Relaxed structures: P-4m2 InGaAs2(100) [zincblende (110)] on P63/m Ba4Ta2O9(10-10)

4 cells of InGaAs2(100) on 1 of Ba4Ta2O9(10-10), with [001] along [1-210]; the film is strained by +2.4% and −0.6% in the plane and −0.7% along its normal. The learned potential PET-MAD placed the film on the substrate, for up to three pairs of terminations. DFT then relaxed up to 6 Å on each side of the interface, with the rest of the substrate held and the rest of the film rigid, and the same atoms of each slab alone.

The interface (48 As, 32 Ba, 24 Ga, 24 In, 72 O and 16 Ta atoms), relaxed in r2SCAN+rVV10:
216
Lattice="6.0694 0 0 0 16.4172 0 0 0 60.48" pbc="T T F"
O 5.56 9.933 6.518
Ba 3.077 10.426 6.522
Ba 3.089 14.191 6.521
O 5.569 14.692 6.524
O 1.23 12.307 7.146
O 4.557 12.311 7.587
Ta 0.007 10.805 8.066
Ta 0.015 13.809 8.068
O 1.645 9.925 8.524
O 1.654 14.685 8.528
O 4.831 10.023 9.278
O 4.841 14.597 9.281
O 0.296 12.307 9.639
Ba 3.052 8.214 9.927
Ba 3.039 12.316 9.907
Ba 3.061 16.407 9.919
Ba 3.114 4.103 10.269
O 5.847 4.1 10.256
O 1.495 1.842 10.627
O 1.492 6.356 10.626
O 4.533 1.688 11.125
O 4.531 6.513 11.126
Ta 0.064 2.595 11.59
Ta 0.062 5.605 11.592
Ba 6.059 10.38 11.602
Ba 6.061 14.256 11.604
O 2.642 9.966 11.733
O 2.644 14.663 11.733
O 1.482 4.101 12.278
O 4.198 12.313 12.376
O 4.834 4.1 12.627
O 1.576 12.313 12.879
O 0.415 1.774 13.277
O 0.415 6.435 13.277
Ba 3.035 2.171 13.387
Ba 3.035 6.038 13.387
Ta 3.035 10.827 13.387
Ta 3.035 13.799 13.387
O 4.665 9.983 13.848
O 4.665 14.643 13.848
O 1.82 9.983 14.568
O 1.82 14.643 14.568
O 3.325 12.313 14.904
Ba 0 0 15.139
Ba 0 4.104 15.139
Ba 0 8.209 15.139
Ba 0 12.313 15.139
O 2.745 4.104 15.374
O 4.249 1.774 15.71
O 4.249 6.435 15.71
O 1.405 1.774 16.43
O 1.405 6.435 16.43
Ta 3.035 2.618 16.891
Ta 3.035 5.59 16.891
Ba 3.035 10.379 16.891
Ba 3.035 14.246 16.891
O 5.654 9.983 17.001
O 5.654 14.643 17.001
O 4.494 4.104 17.399
O 1.169 12.313 17.633
O 1.866 4.104 17.901
O 4.61 12.313 18.136
O 3.45 1.774 18.534
O 3.45 6.435 18.534
Ba 0 2.171 18.643
Ba 0 6.038 18.643
Ta 0 10.827 18.643
Ta 0 13.799 18.643
O 1.63 9.983 19.105
O 1.63 14.643 19.105
O 4.855 9.983 19.824
O 4.855 14.643 19.824
O 0.29 12.313 20.161
Ba 3.035 0 20.395
Ba 3.035 4.104 20.395
Ba 3.035 8.209 20.395
Ba 3.035 12.313 20.395
O 5.779 4.104 20.63
O 1.214 1.774 20.967
O 1.214 6.435 20.967
O 4.439 1.774 21.686
O 4.439 6.435 21.686
Ta 0 2.618 22.148
Ta 0 5.59 22.148
Ba 0 10.379 22.148
Ba 0 14.246 22.148
O 2.619 9.983 22.257
O 2.619 14.643 22.257
O 1.45 4.104 22.691
O 4.256 12.313 22.889
O 4.893 4.104 23.156
O 1.558 12.313 23.264
O 0.384 1.754 23.802
O 0.384 6.455 23.802
Ba 3.048 2.139 23.914
Ba 3.048 6.07 23.914
Ta 2.982 10.815 23.936
Ta 2.982 13.812 23.936
O 4.584 9.9 24.387
O 4.584 14.727 24.387
O 1.562 10.076 24.926
O 1.562 14.55 24.926
O 3.302 12.313 25.269
Ba 6.005 12.313 25.304
Ba 0.009 4.105 25.589
Ba 6.062 8.251 25.627
Ba 6.062 16.375 25.627
O 2.847 4.105 25.834
O 4.347 1.807 26.357
O 4.347 6.403 26.356
O 1.46 1.735 26.832
O 1.46 6.475 26.832
Ta 3.008 2.64 27.402
Ta 3.008 5.571 27.403
O 4.466 4.106 27.932
O 1.748 4.106 28.155
Ba 5.983 2.172 28.912
Ba 5.983 6.04 28.911
O 3.35 1.846 29.127
O 3.35 6.366 29.127
As 1.072 12.317 30.936
As 1.119 8.272 31.049
As 1.119 16.36 31.05
In 2.753 1.988 31.182
As 1.223 4.107 31.227
In 2.753 6.227 31.181
In 2.547 10.319 31.593
In 2.548 14.313 31.593
As 4.566 2.066 33.096
As 4.566 6.15 33.096
Ga 5.967 12.317 33.127
Ga 5.981 0.039 33.163
Ga 6.003 4.108 33.235
Ga 5.981 8.177 33.163
As 4.584 10.255 33.169
As 4.584 14.379 33.169
As 1.27 0.008 35.233
In 2.928 2.051 35.178
In 2.928 6.164 35.178
As 1.27 8.207 35.233
In 2.902 10.266 35.23
As 1.257 12.316 35.215
In 2.902 14.367 35.23
As 1.289 4.108 35.279
Ga 5.94 0.006 37.268
As 4.543 2.06 37.267
Ga 5.94 4.111 37.268
As 4.543 6.164 37.267
Ga 5.94 8.215 37.268
As 4.543 10.268 37.267
Ga 5.94 12.319 37.268
As 4.543 14.372 37.267
In 2.904 2.037 39.317
As 1.27 4.092 39.316
In 2.904 6.142 39.317
As 1.27 8.197 39.316
In 2.904 10.246 39.317
As 1.27 12.301 39.316
In 2.904 14.35 39.317
As 1.27 16.405 39.316
Ga 5.94 0.006 41.366
As 4.543 2.06 41.365
Ga 5.94 4.111 41.366
As 4.543 6.164 41.365
Ga 5.94 8.215 41.366
As 4.543 10.268 41.365
Ga 5.94 12.319 41.366
As 4.543 14.372 41.365
In 2.904 2.037 43.415
As 1.27 4.092 43.414
In 2.904 6.142 43.415
As 1.27 8.197 43.414
In 2.904 10.246 43.415
As 1.27 12.301 43.414
In 2.904 14.35 43.415
As 1.27 16.405 43.414
Ga 5.94 0.006 45.464
As 4.543 2.06 45.463
Ga 5.94 4.111 45.464
As 4.543 6.164 45.463
Ga 5.94 8.215 45.464
As 4.543 10.268 45.463
Ga 5.94 12.319 45.464
As 4.543 14.372 45.463
In 2.904 2.037 47.513
As 1.27 4.092 47.513
In 2.904 6.142 47.513
As 1.27 8.197 47.513
In 2.904 10.246 47.513
As 1.27 12.301 47.513
In 2.904 14.35 47.513
As 1.27 16.405 47.513
Ga 5.921 4.096 49.531
Ga 5.921 8.201 49.531
Ga 5.921 12.305 49.531
Ga 5.921 16.409 49.531
As 4.511 2.044 49.594
As 4.511 6.149 49.594
As 4.511 10.253 49.594
As 4.511 14.357 49.594
As 1.29 4.093 51.558
As 1.29 8.197 51.558
As 1.29 12.302 51.558
As 1.29 16.406 51.558
In 2.932 2.041 51.747
In 2.932 6.146 51.747
In 2.932 10.25 51.747
In 2.932 14.354 51.747
Ga 5.546 4.09 53.184
Ga 5.546 8.194 53.184
Ga 5.546 12.299 53.184
Ga 5.546 16.403 53.184
As 4.433 2.037 53.948
As 4.433 6.141 53.948
As 4.433 10.245 53.948
As 4.433 14.35 53.948

The strained slab of P-4m2 InGaAs2(100) [zincblende (110)] alone (48 As, 24 Ga and 24 In atoms), relaxed in r2SCAN+rVV10:
96
Lattice="6.0694 0 0 0 16.4172 0 0 0 38.4" pbc="T T F"
As 1.08 0.003 7.718
As 1.08 4.111 7.718
As 1.078 8.217 7.718
As 1.077 12.317 7.715
In 2.502 10.267 8.348
In 2.502 14.368 8.349
In 2.501 2.057 8.351
In 2.5 6.165 8.352
Ga 5.976 0.005 9.88
As 4.568 2.058 9.914
Ga 5.976 4.111 9.881
As 4.567 6.162 9.914
Ga 5.976 8.215 9.88
As 4.568 10.267 9.911
Ga 5.976 12.318 9.878
As 4.568 14.37 9.912
As 1.261 0.004 11.981
In 2.91 2.057 11.989
As 1.261 4.109 11.98
In 2.91 6.162 11.989
As 1.26 8.214 11.981
In 2.911 10.265 11.987
As 1.259 12.317 11.98
In 2.91 14.369 11.988
Ga 5.948 0.008 14.03
As 4.551 2.061 14.03
Ga 5.948 4.112 14.03
As 4.551 6.165 14.03
Ga 5.948 8.216 14.03
As 4.551 10.27 14.03
Ga 5.948 12.321 14.03
As 4.551 14.374 14.03
In 2.912 2.039 16.079
As 1.279 4.094 16.079
In 2.912 6.143 16.079
As 1.279 8.198 16.079
In 2.912 10.248 16.079
As 1.279 12.302 16.079
In 2.912 14.352 16.079
As 1.279 16.407 16.079
Ga 5.948 0.008 18.128
As 4.551 2.061 18.128
Ga 5.948 4.112 18.128
As 4.551 6.165 18.128
Ga 5.948 8.216 18.128
As 4.551 10.27 18.128
Ga 5.948 12.321 18.128
As 4.551 14.374 18.128
In 2.912 2.039 20.177
As 1.279 4.094 20.177
In 2.912 6.143 20.177
As 1.279 8.198 20.177
In 2.912 10.248 20.177
As 1.279 12.302 20.177
In 2.912 14.352 20.177
As 1.279 16.407 20.177
Ga 5.948 0.008 22.226
As 4.551 2.061 22.226
Ga 5.948 4.112 22.226
As 4.551 6.165 22.226
Ga 5.948 8.216 22.226
As 4.551 10.27 22.226
Ga 5.948 12.321 22.226
As 4.551 14.374 22.226
In 2.912 2.039 24.275
As 1.279 4.094 24.275
In 2.912 6.143 24.275
As 1.279 8.198 24.275
In 2.912 10.248 24.275
As 1.279 12.302 24.275
In 2.912 14.352 24.275
As 1.279 16.407 24.275
Ga 5.929 4.098 26.293
Ga 5.929 8.202 26.293
Ga 5.929 12.306 26.293
Ga 5.929 16.411 26.293
As 4.519 2.046 26.357
As 4.519 6.15 26.357
As 4.519 10.254 26.357
As 4.519 14.359 26.357
As 1.298 4.095 28.321
As 1.298 8.199 28.321
As 1.298 12.303 28.321
As 1.298 16.408 28.321
In 2.94 2.043 28.51
In 2.94 6.147 28.51
In 2.94 10.252 28.51
In 2.94 14.356 28.51
Ga 5.555 4.092 29.946
Ga 5.555 8.196 29.946
Ga 5.555 12.3 29.946
Ga 5.555 16.405 29.946
As 4.441 2.038 30.71
As 4.441 6.143 30.71
As 4.441 10.247 30.71
As 4.441 14.351 30.71

The interface (48 As, 32 Ba, 24 Ga, 24 In, 72 O and 16 Ta atoms), relaxed in r2SCAN+rVV10:
216
Lattice="6.0694 0 0 0 16.4172 0 0 0 60.48" pbc="T T F"
O 5.56 9.933 6.671
Ba 3.077 10.426 6.675
Ba 3.089 14.191 6.674
O 5.569 14.692 6.678
O 1.23 12.307 7.3
O 4.557 12.311 7.741
Ta 0.007 10.805 8.22
Ta 0.015 13.809 8.222
O 1.645 9.925 8.678
O 1.654 14.685 8.682
O 4.831 10.023 9.432
O 4.841 14.597 9.435
O 0.296 12.307 9.792
Ba 3.052 8.214 10.08
Ba 3.039 12.316 10.06
Ba 3.061 16.407 10.072
Ba 3.114 4.103 10.422
O 5.847 4.1 10.41
O 1.495 1.842 10.781
O 1.492 6.356 10.78
O 4.533 1.688 11.279
O 4.531 6.513 11.28
Ta 0.064 2.595 11.743
Ta 0.062 5.605 11.745
Ba 6.059 10.38 11.756
Ba 6.061 14.256 11.758
O 2.642 9.966 11.886
O 2.644 14.663 11.886
O 1.482 4.101 12.432
O 4.198 12.313 12.53
O 4.834 4.1 12.781
O 1.576 12.313 13.033
O 0.415 1.774 13.431
O 0.415 6.435 13.431
Ba 3.035 2.171 13.541
Ba 3.035 6.038 13.541
Ta 3.035 10.827 13.541
Ta 3.035 13.799 13.541
O 4.665 9.983 14.002
O 4.665 14.643 14.002
O 1.82 9.983 14.722
O 1.82 14.643 14.722
O 3.325 12.313 15.058
Ba 0 0 15.293
Ba 0 4.104 15.293
Ba 0 8.209 15.293
Ba 0 12.313 15.293
O 2.745 4.104 15.527
O 4.249 1.774 15.864
O 4.249 6.435 15.864
O 1.405 1.774 16.583
O 1.405 6.435 16.583
Ta 3.035 2.618 17.045
Ta 3.035 5.59 17.045
Ba 3.035 10.379 17.045
Ba 3.035 14.246 17.045
O 5.654 9.983 17.155
O 5.654 14.643 17.155
O 4.494 4.104 17.552
O 1.169 12.313 17.787
O 1.866 4.104 18.055
O 4.61 12.313 18.289
O 3.45 1.774 18.687
O 3.45 6.435 18.687
Ba 0 2.171 18.797
Ba 0 6.038 18.797
Ta 0 10.827 18.797
Ta 0 13.799 18.797
O 1.63 9.983 19.258
O 1.63 14.643 19.258
O 4.855 9.983 19.978
O 4.855 14.643 19.978
O 0.29 12.313 20.314
Ba 3.035 0 20.549
Ba 3.035 4.104 20.549
Ba 3.035 8.209 20.549
Ba 3.035 12.313 20.549
O 5.779 4.104 20.784
O 1.214 1.774 21.12
O 1.214 6.435 21.12
O 4.439 1.774 21.84
O 4.439 6.435 21.84
Ta 0 2.618 22.301
Ta 0 5.59 22.301
Ba 0 10.379 22.301
Ba 0 14.246 22.301
O 2.619 9.983 22.411
O 2.619 14.643 22.411
O 1.45 4.104 22.849
O 4.255 12.313 23.042
O 4.89 4.104 23.308
O 1.558 12.313 23.419
O 0.38 1.757 23.961
O 0.38 6.451 23.961
Ba 3.048 2.13 24.058
Ba 3.048 6.079 24.058
Ta 2.983 10.816 24.088
Ta 2.983 13.81 24.088
O 4.583 9.895 24.538
O 4.584 14.729 24.538
O 1.562 10.077 25.078
O 1.563 14.549 25.079
O 3.305 12.313 25.421
Ba 6.011 12.313 25.466
Ba 0.005 4.104 25.73
Ba 6.064 8.268 25.791
Ba 6.063 16.358 25.791
O 2.878 4.104 25.975
O 4.349 1.795 26.539
O 4.351 6.413 26.539
O 1.467 1.722 26.979
O 1.47 6.488 26.977
Ta 2.997 2.646 27.545
Ta 2.998 5.563 27.546
O 4.452 4.104 28.084
O 1.719 4.105 28.231
Ba 5.956 2.171 29.055
Ba 5.957 6.039 29.053
O 3.318 1.908 29.327
O 3.319 6.301 29.327
As 1.321 12.314 30.784
As 1.336 8.348 30.87
As 1.335 16.28 30.871
Ga 2.68 1.978 31.118
Ga 2.681 6.233 31.118
As 1.384 4.105 31.174
Ga 2.461 10.335 31.603
Ga 2.46 14.292 31.605
In 5.91 0.02 33.035
In 5.911 8.19 33.034
In 5.889 12.314 33.007
As 4.244 2.04 33.067
As 4.244 6.17 33.067
In 5.877 4.105 33.184
As 4.273 10.257 33.201
As 4.272 14.371 33.201
Ga 2.849 2.035 35.145
Ga 2.849 6.178 35.145
As 1.427 8.216 35.148
As 1.411 12.315 35.136
As 1.427 16.414 35.148
As 1.465 4.106 35.211
Ga 2.817 10.272 35.213
Ga 2.816 14.359 35.214
As 4.239 2.05 37.218
In 5.872 4.1 37.218
As 4.239 6.155 37.218
In 5.872 8.204 37.218
As 4.239 10.259 37.218
In 5.872 12.309 37.218
As 4.239 14.364 37.218
In 5.872 16.413 37.218
As 1.442 0.018 39.267
Ga 2.838 2.069 39.267
As 1.442 4.122 39.267
Ga 2.838 6.173 39.267
As 1.442 8.226 39.267
Ga 2.838 10.278 39.267
As 1.442 12.331 39.267
Ga 2.838 14.382 39.267
As 4.239 2.05 41.316
In 5.872 4.1 41.316
As 4.239 6.155 41.316
In 5.872 8.204 41.316
As 4.239 10.259 41.316
In 5.872 12.309 41.316
As 4.239 14.364 41.316
In 5.872 16.413 41.316
As 1.442 0.018 43.365
Ga 2.838 2.069 43.365
As 1.442 4.122 43.365
Ga 2.838 6.173 43.365
As 1.442 8.226 43.365
Ga 2.838 10.278 43.365
As 1.442 12.331 43.365
Ga 2.838 14.382 43.365
As 4.239 2.05 45.414
In 5.872 4.1 45.414
As 4.239 6.155 45.414
In 5.872 8.204 45.414
As 4.239 10.259 45.414
In 5.872 12.309 45.414
As 4.239 14.364 45.414
In 5.872 16.413 45.414
As 1.442 0.018 47.463
Ga 2.838 2.069 47.463
As 1.442 4.122 47.463
Ga 2.838 6.173 47.463
As 1.442 8.226 47.463
Ga 2.838 10.278 47.463
As 1.442 12.331 47.463
Ga 2.838 14.382 47.463
In 5.864 0.016 49.494
As 4.214 2.069 49.52
In 5.864 4.121 49.494
As 4.214 6.173 49.52
In 5.864 8.225 49.494
As 4.214 10.277 49.52
In 5.864 12.329 49.494
As 4.214 14.382 49.52
As 1.447 0.013 51.574
Ga 2.848 2.065 51.62
As 1.447 4.117 51.574
Ga 2.848 6.17 51.62
As 1.447 8.222 51.574
Ga 2.848 10.274 51.62
As 1.447 12.326 51.574
Ga 2.848 14.378 51.62
In 5.449 0.009 53.143
In 5.449 4.114 53.143
In 5.449 8.218 53.143
In 5.449 12.322 53.143
As 4.029 2.06 53.79
As 4.029 6.165 53.79
As 4.029 10.269 53.79
As 4.029 14.373 53.79

The strained slab of P-4m2 InGaAs2(100) [zincblende (110)] alone (48 As, 24 Ga and 24 In atoms), relaxed in r2SCAN+rVV10:
96
Lattice="6.0694 0 0 0 16.4172 0 0 0 38.4" pbc="T T F"
As 1.337 0.001 7.702
As 1.336 4.105 7.702
As 1.336 8.209 7.701
As 1.336 12.313 7.701
Ga 2.439 2.053 8.48
Ga 2.439 6.157 8.479
Ga 2.439 10.261 8.479
Ga 2.439 14.365 8.479
In 5.905 0.002 9.901
In 5.905 4.106 9.901
In 5.905 8.21 9.901
In 5.905 12.315 9.9
As 4.271 2.054 10.088
As 4.271 6.158 10.088
As 4.271 10.262 10.088
As 4.271 14.367 10.088
As 1.42 0.003 12.044
As 1.42 4.108 12.044
As 1.42 8.212 12.044
As 1.42 12.316 12.044
Ga 2.828 2.056 12.116
Ga 2.828 6.16 12.116
Ga 2.828 10.265 12.116
Ga 2.828 14.369 12.116
As 4.245 2.052 14.13
In 5.878 4.102 14.131
As 4.245 6.156 14.13
In 5.878 8.206 14.131
As 4.245 10.261 14.13
In 5.878 12.31 14.131
As 4.245 14.365 14.13
In 5.878 16.415 14.131
As 1.448 0.019 16.179
Ga 2.844 2.071 16.18
As 1.448 4.124 16.179
Ga 2.844 6.175 16.18
As 1.448 8.228 16.179
Ga 2.844 10.279 16.18
As 1.448 12.332 16.179
Ga 2.844 14.383 16.18
As 4.245 2.052 18.228
In 5.878 4.102 18.229
As 4.245 6.156 18.228
In 5.878 8.206 18.229
As 4.245 10.261 18.228
In 5.878 12.31 18.229
As 4.245 14.365 18.228
In 5.878 16.415 18.229
As 1.448 0.019 20.277
Ga 2.844 2.071 20.278
As 1.448 4.124 20.277
Ga 2.844 6.175 20.278
As 1.448 8.228 20.277
Ga 2.844 10.279 20.278
As 1.448 12.332 20.277
Ga 2.844 14.383 20.278
As 4.245 2.052 22.326
In 5.878 4.102 22.326
As 4.245 6.156 22.326
In 5.878 8.206 22.326
As 4.245 10.261 22.326
In 5.878 12.31 22.326
As 4.245 14.365 22.326
In 5.878 16.415 22.326
As 1.448 0.019 24.375
Ga 2.844 2.071 24.376
As 1.448 4.124 24.375
Ga 2.844 6.175 24.376
As 1.448 8.228 24.375
Ga 2.844 10.279 24.376
As 1.448 12.332 24.375
Ga 2.844 14.383 24.376
In 5.87 0.018 26.407
As 4.22 2.07 26.432
In 5.87 4.122 26.407
As 4.22 6.174 26.432
In 5.87 8.226 26.407
As 4.22 10.279 26.432
In 5.87 12.331 26.407
As 4.22 14.383 26.432
As 1.453 0.015 28.487
Ga 2.854 2.067 28.533
As 1.453 4.119 28.487
Ga 2.854 6.171 28.533
As 1.453 8.223 28.487
Ga 2.854 10.276 28.533
As 1.453 12.328 28.487
Ga 2.854 14.38 28.533
In 5.455 0.011 30.055
In 5.455 4.115 30.055
In 5.455 8.219 30.055
In 5.455 12.324 30.055
As 4.035 2.062 30.702
As 4.035 6.166 30.702
As 4.035 10.271 30.702
As 4.035 14.375 30.702
